Relaxed point defects in Mg2TeSe (R3m)

Each is one defect in a periodic cell, named by the atoms that it adds and removes. Nearby atoms may have rearranged, and its site needn't be the most stable one. Unless it was free, the lattice is the bulk crystal's, which may come from another functional.

As in place of one Te atom (AsMg48Se24Te23, charge -1), relaxed in r2SCAN+rVV10:
96
Lattice="4.3679 -12.609 -7.1566 8.7358 -10.0872 7.1566 -10.9197 -11.3481 0" pbc="T T T"
Se -2.182 -23.954 -4.577
Se -4.369 -20.174 -4.576
Se 0.002 -20.168 -4.581
Se -2.181 -16.391 -4.616
Se 2.183 -16.386 -4.612
Se 6.555 -16.389 -4.571
Se -0.002 -12.605 -4.612
Se 4.362 -12.608 -4.583
Se 2.181 -8.82 -4.57
Mg -4.346 -17.64 -3.861
Mg 0.002 -17.626 -3.865
Mg -2.161 -13.882 -3.866
Mg 2.16 -13.877 -3.86
Mg -0.007 -10.104 -3.85
Mg -4.375 -25.213 -3.838
Mg 0.006 -25.215 -3.836
Mg -6.555 -21.437 -3.838
Mg -2.178 -21.426 -3.837
Mg 2.186 -21.431 -3.836
Mg 4.347 -17.639 -3.85
Te 2.174 -29.005 -1.051
Te -0.001 -25.22 -1.051
Te -4.363 -17.654 -1.064
Te 0.002 -17.652 -1.065
Te 4.367 -17.638 -1.054
Te -6.555 -13.87 -1.052
Te -2.182 -13.868 -1.066
Te 2.186 -13.861 -1.064
Te 6.545 -13.863 -1.053
Te 0.011 -10.082 -1.056
Te 4.368 -10.088 -1.052
Te 4.389 -25.244 -1.039
Te -2.19 -21.44 -1.049
Te 2.192 -21.439 -1.047
Te 6.581 -21.436 -1.032
Te 10.882 -21.441 -1.033
Te 8.731 -17.64 -1.046
Te -4.366 -10.077 -1.049
Te -2.175 -6.267 -1.031
Te 2.189 -6.304 -1.044
Te -0.023 -2.541 -1.033
Mg 6.751 -26.364 -0.073
Mg 8.731 -22.922 -0.066
Mg -2.387 -3.66 -0.066
Mg 4.376 -30.25 0.01
Mg 2.197 -26.477 0.013
Mg 0.002 -22.694 0.016
Mg 4.393 -22.713 -0.003
Mg 13.077 -22.704 -0.003
Mg -2.178 -18.912 0.013
Mg 2.188 -18.909 0.012
Mg 6.546 -18.918 0.018
Mg 10.908 -18.926 0.018
Mg -4.363 -15.13 0.006
Mg 0.006 -15.128 0.009
Mg 4.36 -15.117 0.043
Mg 8.727 -15.12 0.027
Mg 2.188 -11.351 0.043
Mg -6.552 -11.342 0.009
Mg -2.176 -11.344 0.008
Mg 6.542 -11.349 0.047
Mg -0.013 -7.555 0.02
Mg 4.374 -7.567 0.022
Mg -4.368 -7.534 -0.002
Mg 2.167 -3.775 0.017
Se 2.183 -26.478 2.583
Se 0.001 -22.695 2.583
Se 4.374 -22.697 2.575
Se -2.184 -18.912 2.58
Se 2.184 -18.91 2.58
Se 6.549 -18.903 2.587
Se -4.365 -15.13 2.576
Se 0.004 -15.128 2.577
Se 4.365 -15.11 2.597
Se 8.729 -15.122 2.592
Se 2.196 -11.352 2.597
Se 6.54 -11.351 2.6
Se -2.18 -11.347 2.577
Se 0.004 -7.563 2.589
Se 4.371 -7.567 2.588
Mg -0.007 -27.733 3.327
Mg 2.191 -23.952 3.317
Mg -2.2 -23.941 3.348
Mg -4.365 -20.192 3.347
Mg 0.001 -20.171 3.324
Mg 4.37 -20.175 3.319
Mg -6.551 -16.395 3.325
Mg -2.175 -16.389 3.322
Mg 2.201 -16.38 3.342
Mg 6.529 -16.377 3.349
Mg 0.019 -12.598 3.34
Mg 2.183 -8.843 3.347
Mg 4.365 -12.604 3.587
Te -0.008 -20.174 6.108
Te 2.174 -16.36 6.12
As 4.366 -12.603 6.109

As in place of one Te atom (AsMg48Se24Te23, charge +1), relaxed in r2SCAN+rVV10:
96
Lattice="4.3679 -12.609 -7.1566 8.7358 -10.0872 7.1566 -10.9197 -11.3481 0" pbc="T T T"
Mg 4.297 -12.653 -7.126
Se -4.322 -20.232 -4.555
Se 2.07 -16.357 -4.601
Se 6.51 -16.375 -4.591
Se -0.026 -12.594 -4.616
Se 4.364 -12.626 -4.565
Se 2.209 -8.818 -4.607
Se -2.131 -24.003 -4.544
Se 0.033 -20.234 -4.545
Se -2.124 -16.483 -4.428
Mg -6.543 -21.451 -3.852
Mg 4.311 -17.603 -3.87
Mg -0.007 -10.058 -3.893
Mg -4.358 -25.217 -3.816
Mg 0.07 -25.25 -3.84
Mg -2.147 -21.494 -3.783
Mg 2.233 -21.474 -3.827
Mg -4.322 -17.742 -3.764
Mg -2.14 -13.901 -3.811
Mg 2.149 -13.837 -3.835
Mg 0.045 -17.743 -3.694
Te 5.323 -25.122 -1.163
Te 2.272 -29.047 -1.08
Te 6.574 -21.217 -1.099
Te 4.333 -17.584 -1.08
Te 8.808 -17.582 -1.078
Te 2.173 -13.832 -1.059
Te -0.048 -10.018 -1.109
Te 4.409 -10.049 -1.084
Te 2.155 -6.281 -1.065
Te -2.306 -6.243 -1.064
Te 0.229 -25.228 -1.041
Te 2.286 -21.556 -1.036
Te -2.155 -21.498 -0.996
Te 10.844 -21.484 -1.029
Te -4.343 -17.68 -1.003
Te -6.643 -13.929 -1.034
Te -2.167 -13.939 -1.032
Te 6.631 -13.874 -1.029
Te -4.33 -10.228 -1.033
Te 0.057 -17.753 -0.941
Mg 2.175 -11.262 -0.105
Mg 0.017 -30.277 -0.013
Mg -2.054 -26.429 0.01
Mg 8.585 -22.73 -0.034
Mg 4.559 -22.648 0.031
Mg 2.282 -19.016 0.041
Mg 6.567 -18.734 0.005
Mg 0.042 -15.185 0.013
Mg -4.403 -15.137 0.007
Mg 4.381 -15.068 0.009
Mg -6.551 -11.41 0.043
Mg -2.11 -11.42 0.035
Mg -4.332 -7.727 0.041
Mg -0.069 -7.494 -0.021
Mg 4.346 -7.541 0.014
Mg 2.013 -3.762 0.004
Mg -2.573 -3.747 0.015
Mg 4.382 -30.397 0.051
Mg 2.263 -26.623 0.104
Mg 0.054 -22.713 0.065
Mg -2.179 -18.973 0.066
Mg 6.528 -11.362 0.061
Mg 6.927 -26.927 0.267
Se 2.207 -11.234 2.444
Se -0.038 -7.513 2.543
Se 2.28 -26.497 2.613
Se -0.01 -22.742 2.624
Se 4.41 -22.747 2.581
Se 2.215 -18.988 2.606
Se -2.188 -18.949 2.628
Se 6.541 -18.871 2.564
Se 0.047 -15.159 2.589
Se -4.352 -15.143 2.575
Se 4.356 -15.098 2.579
Se 8.764 -15.125 2.571
Se -2.077 -11.405 2.619
Se 6.484 -11.371 2.634
Se 4.369 -7.533 2.572
Mg 0.164 -12.622 3.195
Mg 0.02 -27.747 3.316
Mg -2.235 -23.965 3.336
Mg 2.203 -23.958 3.345
Mg -4.401 -20.186 3.342
Mg 0.003 -20.213 3.341
Mg 4.412 -20.211 3.337
Mg -6.571 -16.365 3.295
Mg -2.167 -16.411 3.279
Mg 2.23 -16.446 3.281
Mg 6.547 -16.357 3.301
Mg 2.162 -8.744 3.278
Mg 4.248 -12.581 3.367
As 3.74 -12.455 5.99
Te -0.032 -20.291 6.125
Te 2.209 -16.617 6.08
Te 8.438 -12.658 6.125

As in place of one Te atom (AsMg48Se24Te23, atomic moments summing to 0.5 μB), relaxed in r2SCAN+rVV10:
96
Lattice="4.3679 -12.609 -7.1566 8.7358 -10.0872 7.1566 -10.9197 -11.3481 0" pbc="T T T"
Mg 4.342 -12.622 -7.152
Se -2.185 -23.961 -4.571
Se -4.346 -20.167 -4.584
Se 0.006 -20.175 -4.569
Se 2.168 -16.4 -4.596
Se 6.543 -16.395 -4.586
Se -0.016 -12.625 -4.598
Se 4.363 -12.614 -4.584
Se 2.193 -8.836 -4.594
Se -2.142 -16.367 -4.543
Mg -6.539 -21.435 -3.857
Mg 0.008 -10.099 -3.858
Mg -4.374 -25.224 -3.842
Mg 0.004 -25.22 -3.834
Mg -2.177 -21.44 -3.831
Mg 2.194 -21.437 -3.828
Mg 0.02 -17.662 -3.794
Mg 4.357 -17.652 -3.848
Mg -4.343 -17.644 -3.848
Mg 2.171 -13.879 -3.849
Mg -2.183 -13.848 -3.792
Te 2.19 -29.024 -1.054
Te 6.536 -21.414 -1.058
Te -4.359 -17.652 -1.061
Te 8.752 -17.664 -1.063
Te 4.371 -17.648 -1.053
Te -6.596 -13.875 -1.051
Te 2.189 -13.873 -1.061
Te 6.576 -13.884 -1.061
Te 0.012 -10.099 -1.064
Te 4.37 -10.084 -1.074
Te -2.168 -6.334 -1.06
Te 2.188 -6.306 -1.076
Te 0.055 -25.229 -1.047
Te 4.49 -25.214 -1.031
Te 10.837 -21.526 -1.048
Te -2.188 -21.442 -1.049
Te 2.174 -21.439 -1.038
Te 0.003 -17.659 -1.015
Te -2.196 -13.863 -1.015
Te -4.384 -10.093 -1.041
Mg 4.424 -30.208 0.006
Mg -2.154 -26.489 0.01
Mg 2.26 -26.487 0.009
Mg 8.611 -22.847 -0.016
Mg -0.007 -22.703 0.028
Mg 4.367 -22.68 0.025
Mg 10.915 -18.973 -0.004
Mg -2.19 -18.923 0.032
Mg 2.195 -18.914 0.039
Mg 6.561 -18.902 0.023
Mg -4.392 -15.131 0.021
Mg 0.007 -15.125 0.029
Mg 4.375 -15.121 0.024
Mg -6.568 -11.351 0.019
Mg 2.199 -11.356 0.022
Mg 6.542 -11.358 0.008
Mg -2.179 -11.333 0.032
Mg -4.354 -7.57 0.02
Mg 0.018 -7.576 0.016
Mg 4.37 -7.565 0.006
Mg -2.361 -3.82 -0.015
Mg 2.119 -3.787 0.004
Mg 6.768 -26.343 0.069
Se 2.208 -26.473 2.575
Se -0.012 -22.701 2.596
Se 4.366 -22.693 2.594
Se -2.198 -18.922 2.599
Se 2.179 -18.905 2.609
Se 6.557 -18.912 2.586
Se -4.371 -15.133 2.586
Se 0.006 -15.129 2.597
Se 4.38 -15.112 2.586
Se 8.746 -15.137 2.576
Se -2.171 -11.353 2.602
Se 2.21 -11.355 2.586
Se 6.554 -11.352 2.567
Se 0.008 -7.569 2.582
Se 4.366 -7.568 2.573
Mg 0.017 -27.746 3.294
Mg -2.203 -23.964 3.321
Mg 2.178 -23.955 3.322
Mg -4.382 -20.195 3.323
Mg -0.008 -20.177 3.327
Mg 4.371 -20.166 3.328
Mg -6.559 -16.394 3.31
Mg -2.184 -16.395 3.318
Mg 2.207 -16.372 3.324
Mg 6.553 -16.387 3.316
Mg 0.029 -12.601 3.324
Mg 2.188 -8.838 3.317
Mg 4.396 -12.597 3.421
As 4.469 -12.565 6.027
Te -0.014 -20.146 6.115
Te 2.255 -16.277 6.123
Te 8.629 -12.637 6.107

Sb in place of one Te atom (Mg24SbSe12Te11, charge +1), relaxed in r2SCAN+rVV10:
48
Lattice="-8.7358 2.5218 -7.1566 -2.1839 -8.8263 -7.1566 -10.9197 1.2609 7.1566" pbc="T T T"
Se -10.835 -6.401 -11.533
Mg -10.899 -3.802 -10.991
Te -6.516 -3.972 -8.232
Te -11.011 -3.852 -8.227
Te -15.638 -3.728 -8.226
Te -8.684 -0.24 -8.23
Mg -13.34 -4.961 -7.275
Mg -8.798 -5.088 -7.173
Mg -6.464 -1.459 -7.154
Mg -17.848 -5.024 -7.099
Mg -10.921 -1.363 -7.124
Mg -8.407 2.014 -6.825
Se -13.188 -4.92 -4.726
Se -8.805 -5.054 -4.611
Se -4.371 -5.091 -4.564
Se -17.505 -5.039 -4.551
Se -10.917 -1.262 -4.575
Se -6.534 -1.321 -4.585
Se -19.673 -1.23 -4.556
Se -15.31 -1.199 -4.595
Se -13 2.529 -4.527
Mg -11.053 -6.267 -4.004
Mg -6.614 -6.279 -3.852
Mg -15.247 -6.249 -3.932
Mg -4.345 -2.556 -3.852
Mg -17.473 -2.486 -3.854
Mg -13.132 -2.456 -3.855
Mg -8.752 -2.548 -3.863
Mg -15.265 1.309 -3.853
Mg -10.884 1.203 -3.729
Mg -6.461 1.154 -3.702
Sb -11.5 -6.052 -1.195
Te -14.532 -6.308 -1.098
Te -8.8 -2.527 -1.08
Te -4.308 -2.537 -1.058
Te -13.198 -2.288 -1.07
Te -15.369 1.335 -1.057
Te -10.866 1.283 -0.975
Te -6.307 1.159 -0.948
Mg -15.181 -3.789 0.037
Mg -6.584 -3.723 0.004
Mg -8.646 -0.011 0.007
Mg -11.075 -3.585 0.059
Mg -4.098 -0.083 0.105
Mg -13.138 0.185 0.064
Se -13.107 0.04 2.625
Se -8.725 0.017 2.562
Mg -10.901 -1.223 3.303

Sb in place of one Te atom (Mg24SbSe12Te11, charge +3), loosely relaxed in r2SCAN+rVV10:
48
Lattice="-8.7358 2.5218 -7.1566 -2.1839 -8.8263 -7.1566 -10.9197 1.2609 7.1566" pbc="T T T"
Se -10.916 -6.31 -11.353
Mg -10.934 -3.724 -10.895
Te -15.475 -3.731 -8.352
Te -6.613 -3.78 -8.234
Te -10.909 -3.734 -8.157
Te -8.508 0.26 -8.113
Mg -13.21 -5.006 -7.43
Mg -15.242 -1.261 -7.156
Mg -10.712 -1.199 -7.159
Mg -17.12 -5.407 -7.083
Mg -8.775 -5.081 -7.135
Mg -4.468 -4.971 -7.139
Mg -6.511 -1.314 -7.055
Mg -8.924 2.462 -6.625
Se -13.307 -4.989 -4.885
Se -17.546 -5.066 -4.634
Se -8.846 -5.062 -4.573
Se -4.375 -5.09 -4.62
Se -10.874 -1.251 -4.608
Se -15.296 -1.228 -4.609
Se -6.557 -1.326 -4.516
Se -13.017 2.491 -4.508
Se -19.636 -1.19 -4.344
Mg -13.094 -2.502 -4.192
Mg -15.343 -6.356 -4.061
Mg -11.141 -6.19 -4.139
Mg -6.621 -6.304 -3.959
Mg -8.761 -2.562 -3.85
Mg -4.388 -2.588 -3.839
Mg -17.419 -2.535 -3.85
Mg -6.529 1.159 -3.767
Mg -15.234 1.277 -3.844
Mg -10.927 1.169 -3.683
Sb -12.233 -5.606 -1.317
Te -13.029 -2.805 -1.295
Te -15.086 -6.248 -1.212
Te -4.249 -2.613 -1.07
Te -15.157 0.978 -1.061
Te -8.741 -2.577 -1.044
Te -6.306 1.202 -0.999
Te -10.804 1.156 -0.944
Mg -4.315 -0.218 0.147
Mg -12.935 -0.094 0.117
Mg -8.546 -0.034 0.073
Mg -10.827 -3.495 0.367
Se -13.084 -0.094 2.629
Se -8.672 0.069 2.65
Mg -10.831 -1.163 3.421

Sb in place of one Te atom (Mg24SbSe12Te11, charge +2, atomic moments summing to 0.5 μB), relaxed in r2SCAN+rVV10:
48
Lattice="-8.7358 2.5218 -7.1566 -2.1839 -8.8263 -7.1566 -10.9197 1.2609 7.1566" pbc="T T T"
Mg -10.971 -6.172 -14.128
Se -10.855 -6.227 -11.63
Mg -10.987 -3.72 -10.878
Te -15.331 -3.851 -8.293
Te -4.318 -7.486 -8.177
Te -6.661 -3.76 -8.232
Te -11.035 -3.737 -8.135
Te -8.685 0.217 -8.139
Mg -8.833 -5.175 -7.354
Mg -10.893 -1.169 -7.161
Mg -13.136 -5.163 -7.12
Mg -4.48 -4.954 -7.141
Mg -15.229 -1.354 -7.133
Mg -6.589 -1.256 -7.147
Mg -17.361 -5.121 -6.91
Se -8.648 -5.089 -4.814
Se -13.095 -5.075 -4.567
Se -4.374 -5.02 -4.592
Se -15.282 -1.268 -4.595
Se -10.895 -1.254 -4.603
Se -6.574 -1.283 -4.59
Se -13.051 2.485 -4.59
Se -17.473 -5.049 -4.418
Se -19.695 -1.178 -4.338
Mg -10.815 -6.268 -4.073
Mg -8.743 -2.605 -4.087
Mg -6.527 -6.337 -3.974
Mg -13.07 -2.533 -3.911
Mg -4.391 -2.517 -3.857
Mg -15.24 1.258 -3.861
Mg -10.866 1.255 -3.86
Mg -15.261 -6.326 -3.792
Mg -17.456 -2.488 -3.816
Mg -6.557 1.201 -3.803
Sb -10.243 -5.702 -1.265
Te -8.924 -3.048 -1.208
Te -13.21 -2.475 -1.108
Te -4.402 -2.531 -1.082
Te -10.938 1.158 -1.074
Te -15.359 1.337 -1.064
Te -6.628 1.018 -1.041
Mg -13.19 0.041 0.016
Mg -4.309 -0.028 0.016
Mg -8.849 -0.134 0.063
Mg -11.265 -3.559 0.375
Se -13.134 0.017 2.576
Se -8.73 -0.032 2.596
Mg -10.956 -1.147 3.411

Sb in place of one Te atom (Mg48SbSe24Te23, charge -1), relaxed in r2SCAN+rVV10:
96
Lattice="4.3679 -12.609 -7.1566 8.7358 -10.0872 7.1566 -10.9197 -11.3481 0" pbc="T T T"
Se -2.18 -23.951 -4.582
Se -4.378 -20.18 -4.572
Se 0.006 -20.164 -4.579
Se 2.214 -16.408 -4.553
Se 6.569 -16.394 -4.574
Se -0.001 -12.578 -4.555
Se 4.361 -12.614 -4.59
Se 2.179 -8.814 -4.571
Se -2.21 -16.407 -4.547
Mg -4.371 -25.215 -3.852
Mg 0.003 -17.628 -3.853
Mg -2.164 -13.879 -3.852
Mg 2.164 -13.881 -3.862
Mg 0.004 -25.212 -3.833
Mg -6.563 -21.443 -3.845
Mg -2.177 -21.423 -3.849
Mg 2.186 -21.427 -3.829
Mg -4.375 -17.656 -3.825
Mg 4.379 -17.658 -3.83
Mg -0.009 -10.079 -3.831
Te -0.017 -25.213 -1.051
Te -2.175 -21.427 -1.068
Te 0.006 -17.648 -1.054
Te -6.53 -13.867 -1.053
Te -2.173 -13.865 -1.052
Te 2.185 -13.867 -1.07
Te 6.544 -13.864 -1.071
Te 0.003 -10.086 -1.05
Te 4.365 -10.09 -1.064
Te 2.18 -28.99 -1.046
Te 4.347 -25.236 -1.033
Te 2.195 -21.436 -1.042
Te 6.561 -21.404 -1.034
Te 10.909 -21.407 -1.046
Te -4.368 -17.658 -1.036
Te 4.367 -17.649 -1.049
Te 8.732 -17.637 -1.048
Te -4.364 -10.075 -1.043
Te -2.155 -6.31 -1.037
Te 2.192 -6.31 -1.043
Te 0.027 -2.544 -1.045
Mg 4.356 -30.273 0.015
Mg 2.17 -26.471 0.024
Mg 6.62 -26.441 0.011
Mg 8.736 -22.776 0.005
Mg -4.361 -22.689 0.003
Mg 0.004 -22.689 0.014
Mg 4.397 -22.709 0.007
Mg -2.173 -18.911 0.016
Mg 2.186 -18.911 0.021
Mg 6.547 -18.902 0.029
Mg 10.916 -18.905 0.017
Mg -8.717 -15.129 0.014
Mg -4.351 -15.129 0.017
Mg 0.01 -15.126 0.021
Mg 4.361 -15.128 0.012
Mg 8.719 -15.119 0.022
Mg 2.181 -11.353 0.015
Mg -6.55 -11.341 0.006
Mg -2.18 -11.344 0.021
Mg 0.005 -7.572 0.031
Mg 4.37 -7.576 0.027
Mg -4.368 -7.529 0.002
Mg -2.244 -3.742 0.008
Se 6.567 -11.338 2.549
Se 2.173 -26.478 2.593
Se 0.006 -22.693 2.579
Se 4.377 -22.694 2.582
Se -2.177 -18.909 2.582
Se 2.186 -18.91 2.587
Se 6.547 -18.898 2.594
Se -4.359 -15.127 2.585
Se 0.006 -15.125 2.587
Se 4.364 -15.139 2.557
Se 8.727 -15.12 2.586
Se -2.182 -11.344 2.589
Se 2.174 -11.343 2.561
Se 0.012 -7.572 2.596
Se 4.373 -7.571 2.589
Mg -0.014 -27.73 3.33
Mg 2.193 -23.95 3.318
Mg -2.196 -23.941 3.335
Mg -4.361 -20.191 3.334
Mg 0.005 -20.171 3.325
Mg 4.371 -20.173 3.327
Mg -6.541 -16.398 3.325
Mg -2.171 -16.388 3.328
Mg 2.2 -16.379 3.344
Mg 6.531 -16.372 3.344
Mg 0.018 -12.599 3.348
Mg 2.191 -8.849 3.347
Mg 4.37 -12.607 3.414
Te -0.012 -20.188 6.107
Te 2.153 -16.401 6.121
Sb 4.372 -12.613 6.108
Mg 8.704 -10.105 7.149

Sb in place of one Te atom (Mg48SbSe24Te23, atomic moments summing to 0.5 μB), relaxed in r2SCAN+rVV10:
96
Lattice="4.3679 -12.609 -7.1566 8.7358 -10.0872 7.1566 -10.9197 -11.3481 0" pbc="T T T"
Se -2.182 -23.959 -4.577
Se -4.35 -20.167 -4.587
Se 0.011 -20.169 -4.569
Se 6.553 -16.401 -4.592
Se 4.366 -12.617 -4.591
Se 2.191 -8.836 -4.602
Se -2.165 -16.371 -4.478
Se 2.196 -16.412 -4.545
Se -0.018 -12.597 -4.543
Mg -4.369 -25.227 -3.858
Mg -6.542 -21.438 -3.87
Mg 2.176 -13.876 -3.853
Mg 0.004 -25.218 -3.836
Mg -2.173 -21.435 -3.847
Mg 2.195 -21.432 -3.828
Mg -4.366 -17.655 -3.82
Mg 0.023 -17.661 -3.786
Mg 4.383 -17.665 -3.834
Mg -2.19 -13.838 -3.771
Mg 0.004 -10.071 -3.84
Te 2.189 -29.025 -1.054
Te 0.036 -25.224 -1.052
Te 10.84 -21.528 -1.053
Te -2.168 -21.429 -1.072
Te 6.501 -21.383 -1.07
Te 4.369 -17.657 -1.057
Te 8.756 -17.671 -1.066
Te -6.574 -13.872 -1.054
Te 2.185 -13.875 -1.068
Te 6.574 -13.888 -1.077
Te 0.001 -10.096 -1.065
Te 4.368 -10.087 -1.088
Te -2.15 -6.375 -1.071
Te 2.189 -6.311 -1.079
Te 4.433 -25.204 -1.034
Te 2.171 -21.428 -1.039
Te -4.364 -17.654 -1.04
Te 0.004 -17.652 -1.006
Te -2.192 -13.859 -0.998
Te -4.385 -10.085 -1.039
Mg 4.419 -30.215 0.002
Mg -2.158 -26.494 0.003
Mg 2.227 -26.49 0.01
Mg -4.356 -22.698 -0.042
Mg -0.004 -22.701 0.024
Mg 4.356 -22.673 0.03
Mg 10.921 -18.98 -0.013
Mg -2.187 -18.921 0.035
Mg 2.195 -18.909 0.046
Mg 6.556 -18.883 0.023
Mg -4.387 -15.13 0.028
Mg 0.009 -15.12 0.041
Mg 4.373 -15.135 -0.014
Mg -6.568 -11.35 0.014
Mg 2.184 -11.35 -0.016
Mg -2.183 -11.328 0.039
Mg -4.355 -7.562 0.023
Mg 0.029 -7.588 0.019
Mg 4.365 -7.571 0.007
Mg 2.154 -3.79 -0.002
Mg -0.021 -0.022 0
Mg 6.629 -26.375 0.145
Mg 8.579 -22.723 0.059
Mg -2.22 -3.891 0.051
Se 4.38 -15.136 2.541
Se 2.185 -11.342 2.538
Se 6.583 -11.342 2.51
Se 2.201 -26.475 2.577
Se -0.004 -22.698 2.591
Se 4.368 -22.686 2.597
Se -2.194 -18.92 2.602
Se 2.183 -18.9 2.615
Se 6.556 -18.905 2.583
Se -4.367 -15.132 2.591
Se 0.007 -15.125 2.606
Se 8.745 -15.138 2.567
Se -2.173 -11.347 2.606
Se 0.011 -7.571 2.579
Se 4.368 -7.57 2.571
Mg 4.393 -12.595 3.23
Mg 0.012 -27.748 3.29
Mg -2.192 -23.967 3.31
Mg 2.182 -23.955 3.321
Mg -4.379 -20.196 3.31
Mg -0.004 -20.175 3.325
Mg 4.372 -20.161 3.331
Mg -6.552 -16.398 3.307
Mg -2.181 -16.393 3.32
Mg 2.206 -16.367 3.324
Mg 6.554 -16.382 3.306
Mg 0.025 -12.599 3.322
Mg 2.191 -8.838 3.304
Sb 4.487 -12.585 5.994
Te -0.015 -20.149 6.112
Te 2.247 -16.278 6.124
Te 8.685 -12.643 6.103

Si in place of one Se atom (Mg24Se11SiTe12), relaxed in r2SCAN+rVV10:
48
Lattice="-8.7358 2.5218 -7.1566 -2.1839 -8.8263 -7.1566 -10.9197 1.2609 7.1566" pbc="T T T"
Si -11.444 -6.007 -12.072
Mg -11.012 -3.631 -11.056
Te -8.698 -0.245 -8.336
Te -6.442 -3.978 -8.229
Te -10.941 -3.78 -8.232
Te -15.202 -3.733 -8.172
Te -3.984 -7.8 -7.46
Mg -8.751 -5.056 -7.219
Mg -6.522 -1.458 -7.178
Mg -13.076 -5.074 -7.107
Mg -17.323 -5.039 -7.096
Mg -10.964 -1.263 -7.133
Mg -4.268 -5.083 -6.97
Se -8.761 -5.004 -4.651
Se -11.033 -1.288 -4.577
Se -19.641 -1.244 -4.605
Se -15.333 -1.24 -4.557
Se -6.659 -1.202 -4.639
Se -17.429 -5.077 -4.521
Se -13.132 -5.056 -4.502
Se -4.485 -4.839 -4.459
Se -13.372 2.605 -4.539
Mg -6.754 1.395 -4.158
Mg -11.153 1.289 -3.961
Mg -10.89 -6.297 -3.898
Mg -8.814 -2.492 -3.876
Mg -6.604 -6.239 -3.8
Mg -17.489 -2.531 -3.846
Mg -13.172 -2.518 -3.79
Mg -4.48 -2.357 -3.785
Mg -15.444 1.274 -3.802
Mg -15.241 -6.328 -3.715
Te -6.556 1.3 -1.284
Te -10.722 -6.288 -1.138
Te -8.735 -2.517 -1.092
Te -10.95 1.273 -1.117
Te -13.103 -2.508 -0.998
Te -4.369 -2.414 -1.011
Te -15.333 1.258 -1.008
Mg -8.717 0.038 -0.107
Mg -10.905 -3.797 0.003
Mg -6.545 -3.723 0.031
Mg -13.103 0.046 0.045
Mg -19.006 3.343 0.009
Mg -4.428 0.093 0.078
Se -8.803 0.041 2.477
Se -13.133 0.048 2.64
Mg -10.928 -1.258 3.224

Si in place of one Se atom (Mg24Se11SiTe12, charge +2), relaxed in r2SCAN+rVV10:
48
Lattice="-8.7358 2.5218 -7.1566 -2.1839 -8.8263 -7.1566 -10.9197 1.2609 7.1566" pbc="T T T"
Si -12.287 -5.454 -12.479
Se -14.559 -5.886 -11.744
Mg -11.153 -3.364 -11.169
Te -10.973 -3.94 -8.444
Te -8.729 -0.316 -8.355
Te -6.581 -3.808 -8.211
Te -15.271 -3.777 -8.138
Te -4.19 -7.526 -7.994
Mg -10.983 -1.46 -7.288
Mg -13.086 -5.139 -7.205
Mg -17.444 -5.023 -7.079
Mg -8.797 -4.966 -7.114
Mg -4.376 -4.896 -7.076
Mg -15.275 -1.234 -7.136
Mg -8.696 1.993 -7.078
Se -10.948 -1.461 -4.719
Se -12.992 -5.067 -4.614
Se -4.549 -4.557 -4.564
Se -19.687 -1.252 -4.628
Se -15.333 -1.337 -4.57
Se -6.677 -1.104 -4.572
Se -17.317 -5.052 -4.486
Se -8.781 -5.061 -4.548
Mg -10.776 0.947 -3.983
Mg -15.09 -6.275 -3.859
Mg -13.13 -2.579 -3.831
Mg -8.768 -2.568 -3.824
Mg -17.547 -2.53 -3.817
Mg -4.422 -2.188 -3.758
Mg -10.899 -6.342 -3.7
Mg -6.51 -5.977 -3.719
Mg -15.86 0.929 -3.594
Mg -6.053 1.09 -3.515
Te -10.825 1.192 -1.212
Te -8.761 -2.619 -1.068
Te -13.086 -2.541 -1.067
Te -4.348 -2.431 -0.982
Te -15.209 1.279 -0.998
Te -11.029 -6.492 -0.885
Te -6.527 1.264 -0.87
Mg -10.953 -3.887 -0.014
Mg -8.749 -0.11 -0.009
Mg -17.39 -0.037 0.028
Mg -12.991 -0.019 -0.036
Mg -4.279 0.059 0.089
Se -8.804 0.009 2.56
Se -13.095 0.106 2.553
Mg -10.987 -1.255 3.217

Si in place of one Se atom (Mg24Se11SiTe12, charge +4), relaxed in r2SCAN+rVV10:
48
Lattice="-8.7358 2.5218 -7.1566 -2.1839 -8.8263 -7.1566 -10.9197 1.2609 7.1566" pbc="T T T"
Mg -10.854 -3.075 -10.895
Si -10.909 -6.294 -9.578
Te -4.543 -7.448 -8.277
Te -15.314 -3.727 -8.275
Te -6.454 -3.717 -8.283
Te -8.724 -0.199 -8.269
Te -10.904 -3.931 -8.246
Mg -17.479 -5.016 -7.217
Mg -13.272 -4.979 -7.104
Mg -8.522 -4.916 -7.081
Mg -15.27 -1.252 -7.132
Mg -10.988 -1.134 -7.125
Se -17.364 -4.97 -4.663
Se -4.371 -5.032 -4.67
Se -6.538 -1.271 -4.665
Se -19.54 -1.204 -4.665
Se -13.068 -5.141 -4.611
Se -8.686 -5.012 -4.59
Se -10.983 -1.433 -4.633
Se -15.212 -1.219 -4.592
Mg -4.407 -2.549 -3.951
Mg -15.255 -6.288 -3.907
Mg -10.837 -6.258 -3.859
Mg -6.533 -6.282 -3.865
Mg -13.165 -2.685 -3.905
Mg -17.387 -2.472 -3.876
Mg -8.706 -2.513 -3.864
Mg -15.466 1.286 -3.906
Mg -5.884 0.952 -3.72
Mg -11.964 0.663 -3.633
Te -4.398 -2.537 -1.173
Te -10.79 1.339 -1.204
Te -10.965 -6.329 -1.077
Te -8.698 -2.574 -1.12
Te -12.981 -2.424 -1.143
Te -15.136 1.317 -1.144
Te -6.681 1.355 -1.084
Mg -10.898 -3.803 -0.062
Mg -15.165 -3.665 -0.068
Mg -17.31 0.062 -0.062
Mg -4.295 -0.12 0.03
Mg -8.773 -0.18 0.055
Mg -13.163 -0.037 0.12
Se -4.557 0.035 2.521
Se -8.809 0.078 2.548
Se -13.113 -0.004 2.625
Mg -10.896 -1.243 3.257
Mg -11.071 1.182 6.431
